Relaxed structures from a DFT study of Si(nPr)Cl3 adsorbed on dried amorphous SiO2, with strained, exposed Si and 1.4 free OH per nm²

They can include metastable forms and reference structures, such as a clean host or a free molecule. Learned potentials proposed many of the starting structures, and made any amorphous part.

A slab (C3Cl3H15O58Si30), relaxed in r2SCAN+rVV10 with the first 34 atoms held:
109
Lattice="12.0481 0 0 -0.1842 12.0409 0 0 0 31" pbc="T T F"
H 6.495 8.504 5
H 1.397 2.37 5.221
H 5.891 4.253 5.189
H 11.44 11.547 5.236
O 0.269 11.591 5.618
O 0.771 2.226 5.933
O 8.161 3.645 6.092
H 10.633 4.226 6.212
Si 6.606 3.958 6.436
Si 6.571 8.685 6.449
Si 0.771 0.764 6.654
O 7.192 10.182 6.744
H 2.94 4.14 6.884
Si 9.444 3.98 7.027
O 5.941 2.668 7.147
O 7.549 7.546 7.092
O 5.076 8.57 7.086
O 2.237 0.405 7.21
O 6.488 5.182 7.481
O 9.145 0.083 7.704
O 11.695 0.874 7.784
O 9.067 5.368 7.81
O 3.884 10.753 7.875
O 9.703 2.679 7.951
Si 7.654 6.183 7.968
Si 7.948 10.878 8
Si 3.326 0.06 8.346
Si 10.2 1.178 8.301
Si 4.285 9.267 8.312
O 8.806 9.659 8.647
O 2.967 8.441 8.835
O 6.863 11.426 9.101
O 5.329 9.28 9.562
O 2.308 11.819 9.685
Si 2.978 4.292 8.353
O 3.068 5.884 8.518
Si 5.341 2.506 8.634
O 4.484 1.142 8.652
O 4.332 3.696 9.006
O 1.742 3.635 9.2
O 6.59 2.649 9.649
O 7.391 6.403 9.551
Si 2.862 7.04 9.598
O 10.466 1.074 9.87
O 1.401 6.798 10.261
Si 9.11 9.523 10.279
O 9.169 3.244 10.539
O 4.094 7.12 10.662
O 10.527 10.156 10.74
Si 7.072 11.622 10.681
Si 7.733 2.518 10.759
Si 1.364 3.319 10.757
O 9.012 7.992 10.783
O 8.115 0.939 10.852
Si 10.451 2.295 10.922
O 11.807 3.155 10.882
Si 7.736 7.005 11.015
Si 5.048 8.418 10.953
O 7.956 10.338 11.084
Si 2.027 0.288 11.163
O 2.087 1.931 11.232
O 6.447 7.861 11.522
O 0.315 11.899 11.503
O 5.793 11.92 11.642
O 1.774 4.63 11.666
Si 1.203 6.174 11.747
O 4.31 9.386 12.008
Si 11.336 10.75 12.025
O 8.058 5.882 12.138
O 7.223 2.968 12.196
O 10.208 1.596 12.339
O 11.741 6.126 12.336
O 2.824 11.639 12.261
O 0.215 9.546 12.592
O 1.95 7.308 12.669
Si 3.612 10.432 13.025
Si 9.331 0.52 13.237
O 10.261 11.332 13.153
Si 6.264 0.075 13.276
O 7.697 11.715 13.312
Cl 4.732 5.103 13.402
Si 1.209 8.565 13.427
Si 7.538 2.651 13.759
Si 8.265 5.707 13.76
H 1.988 3.534 13.885
Si 11.403 6.338 13.937
O 2.476 9.553 13.872
O 4.852 11.174 13.864
O 6.253 1.574 13.979
H 3.254 2.328 14.055
O 9.799 6.161 14.1
O 8.819 1.739 14.257
O 7.886 4.171 14.268
H 0.182 1.87 14.413
O 0.123 7.741 14.381
H 6.413 6.638 14.549
H 1.386 0.595 14.574
C 2.659 3.064 14.611
O 7.366 6.758 14.591
O 0.051 5.165 14.825
H 11.546 4.4 15.004
C 0.859 1.381 15.121
Si 3.833 4.39 15.113
C 1.847 2.383 15.713
H 0.256 0.904 15.896
Cl 2.968 5.984 16.037
H 1.311 3.139 16.294
H 2.518 1.873 16.41
Cl 5.285 3.699 16.377

A slab (C3Cl3H15O58Si30), relaxed in r2SCAN+rVV10 with the first 34 atoms held:
109
Lattice="12.0481 0 0 -0.1842 12.0409 0 0 0 31" pbc="T T F"
H 6.495 8.504 5
H 1.397 2.37 5.221
H 5.891 4.253 5.189
H 11.44 11.547 5.236
O 0.269 11.591 5.618
O 0.771 2.226 5.933
O 8.161 3.645 6.092
H 10.633 4.226 6.212
Si 6.606 3.958 6.436
Si 6.571 8.685 6.449
Si 0.771 0.764 6.654
O 7.192 10.182 6.744
H 2.94 4.14 6.884
Si 9.444 3.98 7.027
O 5.941 2.668 7.147
O 7.549 7.546 7.092
O 5.076 8.57 7.086
O 2.237 0.405 7.21
O 6.488 5.182 7.481
O 9.145 0.083 7.704
O 11.695 0.874 7.784
O 9.067 5.368 7.81
O 3.884 10.753 7.875
O 9.703 2.679 7.951
Si 7.654 6.183 7.968
Si 7.948 10.878 8
Si 3.326 0.06 8.346
Si 10.2 1.178 8.301
Si 4.285 9.267 8.312
O 8.806 9.659 8.647
O 2.967 8.441 8.835
O 6.863 11.426 9.101
O 5.329 9.28 9.562
O 2.308 11.819 9.685
Si 2.974 4.293 8.354
O 3.066 5.885 8.525
Si 5.339 2.507 8.634
O 4.485 1.141 8.651
O 4.329 3.696 9.006
O 1.737 3.637 9.198
O 6.588 2.652 9.649
O 7.393 6.403 9.553
Si 2.863 7.042 9.605
O 10.462 1.073 9.868
O 1.405 6.808 10.273
Si 9.114 9.527 10.276
O 9.168 3.245 10.544
O 4.098 7.121 10.667
O 10.531 10.163 10.726
Si 7.072 11.623 10.681
Si 7.731 2.519 10.76
Si 1.364 3.319 10.757
O 9.015 7.997 10.785
O 8.11 0.941 10.854
Si 10.451 2.292 10.921
O 11.806 3.152 10.882
Si 7.74 7.007 11.013
Si 5.05 8.42 10.956
O 7.96 10.341 11.084
Si 2.032 0.294 11.165
O 2.096 1.936 11.224
O 6.456 7.871 11.526
O 0.316 11.912 11.495
O 5.797 11.921 11.648
O 1.774 4.632 11.663
Si 1.2 6.172 11.755
O 4.313 9.389 12.01
Si 11.343 10.756 12.01
O 8.071 5.896 12.146
O 7.216 2.971 12.197
O 10.203 1.582 12.33
O 11.732 6.126 12.332
O 2.83 11.641 12.258
O 0.232 9.553 12.557
O 1.942 7.3 12.689
H 4.763 4.55 13.04
Si 3.61 10.436 13.027
O 10.26 11.318 13.142
Si 9.338 0.51 13.236
Si 6.269 0.068 13.282
O 7.701 11.7 13.322
Si 1.203 8.576 13.42
H 2.618 3.411 13.618
Si 7.545 2.642 13.756
Si 8.266 5.684 13.764
Si 11.413 6.35 13.937
O 2.477 9.55 13.868
O 4.866 11.158 13.865
O 6.268 1.565 13.992
C 4.346 4.605 14.05
H 3.795 5.546 14.127
O 9.806 6.144 14.104
O 8.824 1.735 14.247
H 3.993 2.485 14.185
C 3.44 3.415 14.335
O 7.868 4.162 14.279
O 0.088 7.782 14.366
H 7.28 7.562 14.482
Cl 0.282 1.939 14.637
O 7.239 6.612 14.602
H 11.873 4.336 14.805
H 5.175 4.658 14.759
O 0.137 5.248 14.841
C 2.867 3.449 15.756
H 2.301 4.372 15.922
Cl 2.714 0.25 16.066
Si 1.737 2.041 16.104
H 3.667 3.422 16.505
Cl 0.786 2.231 17.894

A slab (C3Cl3H15O58Si30), relaxed in r2SCAN+rVV10 with the first 34 atoms held:
109
Lattice="12.0481 0 0 -0.1842 12.0409 0 0 0 31" pbc="T T F"
H 6.495 8.504 5
H 1.397 2.37 5.221
H 5.891 4.253 5.189
H 11.44 11.547 5.236
O 0.269 11.591 5.618
O 0.771 2.226 5.933
O 8.161 3.645 6.092
H 10.633 4.226 6.212
Si 6.606 3.958 6.436
Si 6.571 8.685 6.449
Si 0.771 0.764 6.654
O 7.192 10.182 6.744
H 2.94 4.14 6.884
Si 9.444 3.98 7.027
O 5.941 2.668 7.147
O 7.549 7.546 7.092
O 5.076 8.57 7.086
O 2.237 0.405 7.21
O 6.488 5.182 7.481
O 9.145 0.083 7.704
O 11.695 0.874 7.784
O 9.067 5.368 7.81
O 3.884 10.753 7.875
O 9.703 2.679 7.951
Si 7.654 6.183 7.968
Si 7.948 10.878 8
Si 3.326 0.06 8.346
Si 10.2 1.178 8.301
Si 4.285 9.267 8.312
O 8.806 9.659 8.647
O 2.967 8.441 8.835
O 6.863 11.426 9.101
O 5.329 9.28 9.562
O 2.308 11.819 9.685
Si 2.983 4.292 8.354
O 3.074 5.884 8.522
Si 5.342 2.503 8.633
O 4.484 1.141 8.651
O 4.338 3.696 9.008
O 1.748 3.634 9.196
O 6.598 2.633 9.642
O 7.395 6.398 9.556
Si 2.862 7.04 9.601
O 10.455 1.072 9.87
O 1.399 6.799 10.26
Si 9.11 9.524 10.275
O 9.169 3.242 10.545
O 4.092 7.121 10.667
O 10.53 10.156 10.713
Si 7.068 11.621 10.683
Si 7.733 2.518 10.76
Si 1.367 3.319 10.754
O 9.011 7.995 10.787
O 8.111 0.937 10.882
Si 10.457 2.294 10.923
O 11.809 3.157 10.866
Si 7.736 7.006 11.017
Si 5.046 8.42 10.956
O 7.957 10.339 11.085
Si 2.023 0.291 11.161
O 2.09 1.933 11.227
O 6.45 7.868 11.524
O 0.306 11.907 11.476
O 5.787 11.918 11.641
O 1.778 4.631 11.659
Si 1.198 6.171 11.745
O 4.309 9.39 12.008
Si 11.331 10.758 11.999
O 7.205 2.993 12.184
O 8.07 5.905 12.161
O 10.223 1.595 12.34
O 11.738 6.111 12.337
O 2.823 11.641 12.255
O 0.216 9.559 12.561
O 1.934 7.31 12.669
Si 3.602 10.434 13.024
H 4.87 4.286 13.115
O 10.229 11.318 13.114
Si 9.32 0.523 13.216
Si 6.252 0.075 13.276
O 7.683 11.709 13.327
Si 1.194 8.579 13.414
H 3.626 5.464 13.512
H 3.359 2.303 13.73
Si 7.515 2.656 13.745
Si 8.27 5.687 13.776
C 4.433 4.865 13.935
Si 11.424 6.33 13.942
O 2.468 9.551 13.864
O 4.849 11.167 13.861
O 6.235 1.581 13.969
H 2.072 3.47 13.992
O 9.821 6.105 14.12
O 8.8 1.753 14.224
O 7.824 4.175 14.283
H 5.189 5.55 14.319
O 0.088 7.772 14.355
C 2.893 2.942 14.49
O 7.295 6.652 14.634
H 7.434 7.599 14.592
O 0.163 5.231 14.836
Cl 0.741 0.614 14.852
C 3.907 3.952 15.036
H 11.744 4.463 15.171
H 4.734 3.415 15.511
Si 2.129 1.838 15.745
H 3.439 4.558 15.817
Cl 3.506 0.658 16.672
Cl 1.132 2.91 17.174

A slab (C3Cl3H15O58Si30), relaxed in r2SCAN+rVV10 with the first 34 atoms held:
109
Lattice="12.0481 0 0 -0.1842 12.0409 0 0 0 31" pbc="T T F"
H 6.495 8.504 5
H 1.397 2.37 5.221
H 5.891 4.253 5.189
H 11.44 11.547 5.236
O 0.269 11.591 5.618
O 0.771 2.226 5.933
O 8.161 3.645 6.092
H 10.633 4.226 6.212
Si 6.606 3.958 6.436
Si 6.571 8.685 6.449
Si 0.771 0.764 6.654
O 7.192 10.182 6.744
H 2.94 4.14 6.884
Si 9.444 3.98 7.027
O 5.941 2.668 7.147
O 7.549 7.546 7.092
O 5.076 8.57 7.086
O 2.237 0.405 7.21
O 6.488 5.182 7.481
O 9.145 0.083 7.704
O 11.695 0.874 7.784
O 9.067 5.368 7.81
O 3.884 10.753 7.875
O 9.703 2.679 7.951
Si 7.654 6.183 7.968
Si 7.948 10.878 8
Si 3.326 0.06 8.346
Si 10.2 1.178 8.301
Si 4.285 9.267 8.312
O 8.806 9.659 8.647
O 2.967 8.441 8.835
O 6.863 11.426 9.101
O 5.329 9.28 9.562
O 2.308 11.819 9.685
Si 2.939 4.269 8.343
O 2.974 5.87 8.432
O 4.485 1.157 8.658
Si 5.346 2.53 8.676
O 4.317 3.724 8.989
O 1.726 3.586 9.209
O 7.366 6.442 9.528
Si 2.856 7.006 9.544
O 10.388 1.075 9.879
O 6.47 2.711 9.872
O 1.412 6.761 10.245
Si 9.158 9.559 10.26
O 4.163 6.989 10.524
O 9.067 3.24 10.651
O 9.039 8.03 10.739
O 10.588 10.164 10.696
Si 7.055 11.591 10.678
Si 1.335 3.268 10.768
O 7.988 0.95 10.926
Si 10.377 2.287 10.944
O 11.766 3.104 10.892
Si 5.03 8.332 10.886
Si 7.638 2.526 10.991
Si 7.755 7.069 10.957
O 8.034 10.384 11.095
Si 2.059 0.245 11.187
O 2.08 1.894 11.26
O 6.45 7.875 11.507
O 5.735 11.71 11.604
O 0.349 11.864 11.568
O 1.755 4.588 11.66
Si 1.223 6.145 11.736
O 4.114 9.186 11.875
O 8.169 5.942 12.024
Si 11.351 10.71 12.03
O 2.902 11.532 12.199
O 10.113 1.55 12.34
O 11.788 6.134 12.383
O 7.34 2.822 12.584
O 1.986 7.291 12.619
O 0.197 9.476 12.585
Si 3.594 10.258 12.959
O 10.217 11.261 13.128
H 3.56 3.788 13.241
Si 5.95 11.847 13.236
Si 9.31 0.453 13.275
Si 1.251 8.536 13.403
O 7.595 11.793 13.375
H 4.267 6.198 13.457
H 5.251 3.91 13.646
Si 8.619 5.844 13.583
O 9.12 4.291 13.812
O 4.945 10.679 13.792
O 5.486 1.139 13.913
O 2.476 9.493 13.877
Si 8.21 2.956 13.992
C 4.247 4.094 14.034
Si 11.455 6.474 13.967
O 9.87 6.785 13.972
C 4.065 5.576 14.332
H 6.505 6.105 14.324
O 9.016 1.603 14.435
O 7.415 6.32 14.539
O 0.296 7.752 14.467
H 3.044 5.791 14.655
H 11.296 4.464 14.888
O 11.864 5.239 14.927
Cl 2.669 0.463 15.016
Si 4.47 1.461 15.169
H 4.716 5.889 15.156
C 4 3.25 15.289
H 2.936 3.275 15.545
Cl 7.091 3.353 15.635
H 4.524 3.686 16.142
Cl 5.316 0.694 16.866

A slab (C3Cl3H15O58Si30), relaxed in r2SCAN+rVV10 with the first 34 atoms held:
109
Lattice="12.0481 0 0 -0.1842 12.0409 0 0 0 31" pbc="T T F"
H 6.495 8.504 5
H 1.397 2.37 5.221
H 5.891 4.253 5.189
H 11.44 11.547 5.236
O 0.269 11.591 5.618
O 0.771 2.226 5.933
O 8.161 3.645 6.092
H 10.633 4.226 6.212
Si 6.606 3.958 6.436
Si 6.571 8.685 6.449
Si 0.771 0.764 6.654
O 7.192 10.182 6.744
H 2.94 4.14 6.884
Si 9.444 3.98 7.027
O 5.941 2.668 7.147
O 7.549 7.546 7.092
O 5.076 8.57 7.086
O 2.237 0.405 7.21
O 6.488 5.182 7.481
O 9.145 0.083 7.704
O 11.695 0.874 7.784
O 9.067 5.368 7.81
O 3.884 10.753 7.875
O 9.703 2.679 7.951
Si 7.654 6.183 7.968
Si 7.948 10.878 8
Si 3.326 0.06 8.346
Si 10.2 1.178 8.301
Si 4.285 9.267 8.312
O 8.806 9.659 8.647
O 2.967 8.441 8.835
O 6.863 11.426 9.101
O 5.329 9.28 9.562
O 2.308 11.819 9.685
Si 3.094 4.315 8.328
O 3.159 5.905 8.499
Si 5.37 2.486 8.627
O 4.47 1.153 8.662
O 4.438 3.729 9.015
O 1.876 3.613 9.124
O 6.69 2.545 9.54
O 7.343 6.396 9.546
Si 2.865 7.034 9.586
O 10.441 1.156 9.894
O 1.385 6.751 10.19
Si 9.078 9.452 10.261
O 11.792 3.395 10.445
Si 1.355 3.358 10.633
O 10.531 10.042 10.598
O 9.119 3.253 10.685
O 4.057 7.133 10.688
Si 7.104 11.577 10.717
Si 7.713 2.437 10.752
Si 10.544 2.47 10.834
O 8.957 7.933 10.793
O 8.147 0.886 10.904
Si 7.662 6.969 11.028
Si 5 8.44 10.972
Si 1.934 0.299 11.101
O 7.987 10.298 11.12
O 1.926 1.934 11.189
O 0.236 11.848 11.269
O 6.401 7.871 11.543
O 1.764 4.605 11.613
Si 1.142 6.123 11.671
Si 11.317 10.702 11.837
O 5.891 11.763 11.796
O 4.206 9.406 12.006
O 6.938 2.846 12.084
O 7.957 5.817 12.132
O 11.664 6.036 12.22
O 2.614 11.593 12.235
O 10.839 2.03 12.361
O 0.119 9.505 12.501
O 1.835 7.262 12.618
O 10.288 11.474 12.859
Si 3.367 10.381 13.006
Si 10.256 0.947 13.397
Si 1.049 8.491 13.363
Si 5.836 11.884 13.445
Si 7.462 2.409 13.553
O 8.731 1.385 13.68
Si 8.22 5.452 13.715
Si 11.344 6.203 13.833
O 2.286 9.471 13.853
O 4.438 11.207 13.925
O 6.246 1.379 14.015
O 9.757 5.928 14.025
O 7.027 10.96 14.038
O 7.957 3.861 14.119
O -0.059 7.668 14.275
H 11.873 4.22 14.744
O 0.134 5.128 14.709
O 7.177 6.199 14.683
H 7.198 7.152 14.803
Cl 9.144 9.119 14.954
Cl 11.301 1.145 15.137
Si 7.512 10.267 15.412
Cl 6.044 8.974 16.046
H 8.774 0.185 16.298
C 7.896 11.494 16.73
H 7.15 -0.001 16.934
H 9.393 10.368 17.798
C 8.476 10.919 18.026
H 7.778 10.193 18.451
H 9.674 0.69 18.647
C 8.774 12.009 19.047
H 8.05 0.514 19.313
H 9.194 11.59 19.962
